Relaxed structures: P-3m1 Co2AlSi2(11-20) on I-42d ZnGeP2(110)

4 cells of Co2AlSi2(11-20) on 3 of ZnGeP2(110), with [1-100] along [1-11]; the film is strained by +2.3% and −2.4% in the plane and +0.2% along its normal. The learned potential PET-MAD placed the film on the substrate, for up to three pairs of terminations. DFT then relaxed up to 6 Å on each side of the interface, with the rest of the substrate held and the rest of the film rigid, and the same atoms of each slab alone.

The interface (24 Al, 48 Co, 36 Ge, 72 P, 48 Si and 36 Zn atoms), relaxed in r2SCAN+rVV10:
264
Lattice="6.5786 0 0 0.2997 18.7103 0 0 0 48" pbc="T T F"
P 3.183 2.4 7.346
P 1.09 8.637 7.346
P 5.576 14.873 7.346
P 5.471 5.587 7.583
P 3.377 11.824 7.583
P 1.285 18.061 7.583
Ge 3.02 0.316 8.07
Zn 5.2 3.268 8.05
Ge 0.927 6.553 8.07
Zn 3.107 9.505 8.05
Ge 5.413 12.79 8.07
Zn 1.014 15.742 8.05
Zn 2.287 3.079 9.482
Zn 0.194 9.316 9.482
Zn 4.68 15.552 9.482
Ge 6.547 0.007 9.573
P 0.045 2.339 9.633
P 2.269 5.442 9.575
Ge 4.454 6.244 9.573
P 4.531 8.576 9.633
P 6.754 11.678 9.575
Ge 2.361 12.481 9.573
P 2.438 14.812 9.633
P 4.661 17.915 9.575
P 3.331 2.358 11.517
Ge 5.534 3.129 11.53
P 5.54 5.459 11.507
Zn 1.181 6.234 11.536
P 1.238 8.594 11.517
Ge 3.442 9.366 11.53
P 3.447 11.696 11.507
Zn 5.667 12.471 11.536
P 5.724 14.831 11.517
Ge 1.349 15.603 11.53
P 1.354 17.933 11.507
Zn 3.574 18.707 11.536
Zn 0 0 13.443
P 0.047 2.352 13.426
Ge 2.243 3.118 13.443
Zn 4.486 6.237 13.443
P 4.532 8.589 13.426
Ge 0.15 9.355 13.443
Zn 2.393 12.473 13.443
P 2.439 14.825 13.426
Ge 4.635 15.592 13.443
P 2.271 5.444 13.459
P 6.756 11.681 13.459
P 4.663 17.918 13.459
P 3.317 2.326 15.347
P 1.224 8.562 15.347
P 5.71 14.799 15.347
Ge 3.289 0 15.363
Zn 5.532 3.118 15.363
P 5.579 5.47 15.379
Ge 1.196 6.237 15.363
Zn 3.439 9.355 15.363
P 3.486 11.707 15.379
Ge 5.682 12.473 15.363
Zn 1.346 15.592 15.363
P 1.393 17.944 15.379
Ge 0 0 17.284
P 6.607 2.326 17.3
Zn 2.243 3.118 17.284
P 2.29 5.47 17.268
Ge 4.486 6.237 17.284
P 4.514 8.562 17.3
Zn 0.15 9.355 17.284
P 0.197 11.707 17.268
Ge 2.393 12.473 17.284
P 2.421 14.799 17.3
Zn 4.635 15.592 17.284
P 4.682 17.944 17.268
Zn 3.289 0 19.204
P 3.336 2.352 19.22
Ge 5.532 3.118 19.204
P 5.56 5.444 19.188
Zn 1.196 6.237 19.204
P 1.243 8.589 19.22
Ge 3.439 9.355 19.204
P 3.467 11.681 19.188
Zn 5.682 12.473 19.204
P 5.729 14.825 19.22
Ge 1.346 15.592 19.204
P 1.374 17.918 19.188
Zn 0 0 21.125
P 0.047 2.352 21.109
Ge 2.243 3.118 21.125
P 2.271 5.444 21.141
Zn 4.486 6.237 21.125
P 4.532 8.589 21.109
Ge 0.15 9.355 21.125
P 6.756 11.681 21.141
Zn 2.393 12.473 21.125
P 2.439 14.825 21.109
Ge 4.635 15.592 21.125
P 4.663 17.918 21.141
Ge 3.289 0 23.046
P 3.317 2.326 23.029
Zn 5.532 3.118 23.046
Ge 1.196 6.237 23.046
P 1.224 8.562 23.029
Zn 3.439 9.355 23.046
Ge 5.682 12.473 23.046
P 5.71 14.799 23.029
Zn 1.346 15.592 23.046
P 5.579 5.47 23.062
P 3.486 11.707 23.062
P 1.393 17.944 23.062
Zn 2.203 3.081 24.946
P 2.324 5.423 24.921
Zn 6.708 9.373 24.925
P 2.436 14.762 24.938
Zn 4.613 15.623 24.915
Ge 6.569 0.02 25.002
P 6.554 2.354 25.024
Ge 4.505 6.241 24.962
P 4.513 8.57 24.991
P 0.187 11.715 24.967
Ge 2.392 12.456 24.95
P 4.663 17.96 24.979
Zn 1.267 6.215 26.834
P 1.278 8.52 26.768
P 3.489 11.694 26.848
P 5.673 14.846 26.839
Ge 1.301 15.575 26.76
P 3.3 2.355 26.883
P 5.59 5.479 26.884
Ge 3.43 9.362 26.902
Zn 5.693 12.52 26.915
P 1.373 17.87 26.909
Zn 3.291 0.012 26.954
Ge 5.48 3.129 26.982
P 0.123 1.851 28.513
Zn 4.345 6.301 28.646
Ge 2.085 3.116 28.693
Ge 0.221 9.222 28.667
Zn 2.314 12.474 28.664
Ge 4.495 15.648 28.692
P 6.708 11.544 28.802
P 2.254 14.893 28.829
P 4.441 8.733 28.928
P 2.099 5.491 28.968
Zn 0.335 17.521 29.008
P 4.606 18.066 28.996
Al 5.621 1.274 30.61
Co 1.53 15.993 30.645
Co 1.29 2.106 30.68
Co 3.579 9.734 30.74
Al 5.694 10.725 30.736
Co 3.46 0.44 30.8
Co 3.535 5.186 30.781
Al 5.747 5.858 30.767
Co 1.368 6.52 30.814
Si 1.336 8.91 30.831
Co 1.405 11.53 30.794
Co 3.668 14.547 30.784
Al 5.912 15.245 30.759
Si 3.486 2.881 30.936
Si 3.561 12.235 30.971
Si 1.599 18.337 30.977
Si 3.422 7.538 31.056
Si 1.521 13.687 31.119
Si 3.62 16.946 31.051
Si 1.377 4.269 31.16
Co 0.116 0.513 32.687
Al 2.333 1.298 32.724
Co 4.565 2.013 32.725
Si 0.248 7.539 32.718
Co 0.248 9.832 32.674
Al 2.461 10.588 32.703
Co 4.684 11.374 32.75
Co 4.787 16.074 32.749
Si 0.14 2.862 32.806
Si 4.584 4.31 32.783
Co 0.197 5.149 32.827
Al 2.421 5.922 32.813
Co 4.625 6.691 32.771
Si 4.645 8.984 32.763
Si 0.309 12.227 32.793
Si 4.725 13.674 32.761
Co 0.344 14.558 32.782
Al 2.567 15.313 32.774
Si 0.394 16.931 32.769
Si 4.804 18.363 32.782
Co 3.424 0.496 34.693
Al 5.627 1.252 34.706
Co 1.249 2.016 34.691
Si 3.467 2.884 34.705
Si 1.284 4.299 34.746
Co 3.504 5.155 34.718
Al 5.697 5.954 34.73
Co 1.318 6.721 34.713
Si 3.538 7.573 34.72
Si 1.353 8.985 34.687
Co 3.563 9.853 34.683
Al 5.773 10.59 34.699
Co 1.387 11.373 34.687
Si 3.606 12.243 34.704
Si 1.437 13.662 34.721
Co 3.652 14.527 34.694
Al 5.848 15.298 34.727
Co 1.468 16.084 34.698
Si 3.688 16.931 34.721
Si 1.516 18.352 34.71
Co 0.134 0.491 36.644
Al 2.334 1.264 36.645
Co 4.537 2.031 36.643
Co 0.208 5.169 36.644
Al 2.409 5.941 36.645
Co 4.612 6.708 36.643
Co 0.283 9.846 36.644
Al 2.484 10.619 36.645
Co 4.687 11.386 36.643
Co 0.358 14.524 36.644
Al 2.559 15.297 36.645
Co 4.762 16.064 36.643
Si 0.18 2.893 36.663
Si 4.565 4.307 36.664
Si 0.255 7.57 36.663
Si 4.64 8.985 36.664
Si 0.33 12.248 36.663
Si 4.715 13.663 36.664
Si 0.405 16.925 36.663
Si 4.79 18.34 36.664
Co 3.401 0.493 38.575
Al 5.624 1.265 38.569
Co 1.268 2.033 38.576
Si 3.457 2.882 38.636
Si 1.287 4.322 38.637
Co 3.476 5.17 38.575
Al 5.698 5.942 38.569
Co 1.343 6.71 38.576
Si 3.531 7.559 38.636
Si 1.361 8.999 38.637
Co 3.551 9.848 38.575
Al 5.773 10.62 38.569
Co 1.418 11.388 38.576
Si 3.606 12.237 38.636
Si 1.436 13.677 38.637
Co 3.626 14.525 38.575
Al 5.848 15.297 38.569
Co 1.493 16.066 38.576
Si 3.681 16.915 38.636
Si 1.511 18.355 38.637
Co 0.113 0.528 40.477
Co 4.559 2.001 40.478
Si 0.125 2.909 40.46
Si 4.622 4.3 40.459
Co 0.188 5.206 40.477
Co 4.634 6.678 40.478
Si 0.2 7.586 40.46
Si 4.697 8.977 40.459
Co 0.263 9.883 40.477
Co 4.709 11.356 40.478
Si 0.275 12.264 40.46
Si 4.772 13.655 40.459
Co 0.338 14.561 40.477
Co 4.784 16.034 40.478
Si 0.35 16.942 40.46
Si 4.847 18.332 40.459
Al 2.335 1.261 40.691
Al 2.41 5.939 40.691
Al 2.484 10.616 40.691
Al 2.559 15.294 40.691

The strained slab of P-3m1 Co2AlSi2(11-20) alone (24 Al, 48 Co and 48 Si atoms), relaxed in r2SCAN+rVV10:
120
Lattice="6.5786 0 0 0.2997 18.7103 0 0 0 23.04" pbc="T T F"
Al 5.625 1.252 6.51
Al 5.699 5.929 6.51
Al 5.774 10.607 6.51
Al 5.849 15.284 6.51
Co 3.398 0.517 6.71
Co 1.273 1.987 6.71
Si 3.424 2.896 6.729
Si 1.321 4.286 6.73
Co 3.473 5.194 6.71
Co 1.348 6.665 6.711
Si 3.499 7.573 6.73
Si 1.396 8.964 6.73
Co 3.548 9.872 6.71
Co 1.423 11.342 6.711
Si 3.574 12.251 6.729
Si 1.471 13.641 6.73
Co 3.623 14.55 6.71
Co 1.498 16.02 6.711
Si 3.649 16.928 6.729
Si 1.546 18.319 6.73
Co 0.106 0.481 8.622
Al 2.335 1.252 8.625
Co 4.564 2.023 8.622
Si 0.17 2.872 8.561
Si 4.575 4.309 8.562
Co 0.18 5.159 8.622
Al 2.41 5.929 8.625
Co 4.639 6.7 8.622
Si 0.245 7.55 8.562
Si 4.65 8.986 8.562
Co 0.255 9.836 8.622
Al 2.485 10.607 8.625
Co 4.714 11.378 8.622
Si 0.32 12.228 8.561
Si 4.724 13.664 8.562
Co 0.33 14.514 8.622
Al 2.56 15.284 8.625
Co 4.789 16.056 8.622
Si 0.395 16.905 8.561
Si 4.799 18.341 8.562
Co 3.423 0.479 10.55
Co 1.247 2.024 10.549
Si 3.469 2.886 10.542
Si 1.276 4.294 10.542
Co 3.498 5.157 10.55
Co 1.322 6.701 10.549
Si 3.544 7.564 10.542
Si 1.351 8.972 10.542
Co 3.573 9.834 10.55
Co 1.397 11.379 10.549
Si 3.619 12.242 10.542
Si 1.426 13.649 10.542
Co 3.648 14.512 10.55
Co 1.472 16.056 10.549
Si 3.694 16.919 10.542
Si 1.501 18.327 10.542
Al 5.624 1.251 10.557
Al 5.699 5.929 10.557
Al 5.774 10.606 10.557
Al 5.849 15.284 10.557
Co 0.133 0.481 12.486
Al 2.334 1.253 12.487
Co 4.537 2.02 12.485
Si 0.18 2.882 12.505
Si 4.565 4.297 12.506
Co 0.208 5.158 12.486
Al 2.409 5.931 12.487
Co 4.612 6.698 12.485
Si 0.255 7.56 12.505
Si 4.64 8.974 12.506
Co 0.283 9.836 12.486
Al 2.484 10.608 12.487
Co 4.687 11.375 12.485
Si 0.33 12.237 12.505
Si 4.715 13.652 12.506
Co 0.358 14.513 12.486
Al 2.559 15.286 12.487
Co 4.762 16.053 12.485
Si 0.405 16.915 12.505
Si 4.79 18.329 12.506
Co 3.401 0.482 14.417
Al 5.623 1.254 14.411
Co 1.268 2.022 14.418
Co 3.476 5.16 14.417
Al 5.698 5.932 14.411
Co 1.343 6.7 14.418
Co 3.551 9.837 14.417
Al 5.773 10.609 14.411
Co 1.418 11.377 14.418
Co 3.626 14.515 14.417
Al 5.848 15.287 14.411
Co 1.493 16.055 14.418
Si 3.456 2.871 14.479
Si 1.286 4.311 14.479
Si 3.531 7.549 14.479
Si 1.361 8.989 14.479
Si 3.606 12.226 14.479
Si 1.436 13.666 14.479
Si 3.681 16.904 14.479
Si 1.511 18.344 14.479
Co 0.113 0.518 16.319
Co 4.559 1.99 16.32
Si 0.125 2.898 16.302
Si 4.622 4.289 16.3
Co 0.188 5.195 16.319
Co 4.634 6.668 16.32
Si 0.2 7.576 16.302
Si 4.697 8.967 16.3
Co 0.263 9.873 16.319
Co 4.709 11.345 16.32
Si 0.275 12.253 16.302
Si 4.772 13.644 16.3
Co 0.338 14.55 16.319
Co 4.784 16.023 16.32
Si 0.35 16.931 16.302
Si 4.847 18.322 16.3
Al 2.334 1.25 16.533
Al 2.409 5.928 16.533
Al 2.484 10.606 16.533
Al 2.559 15.283 16.533
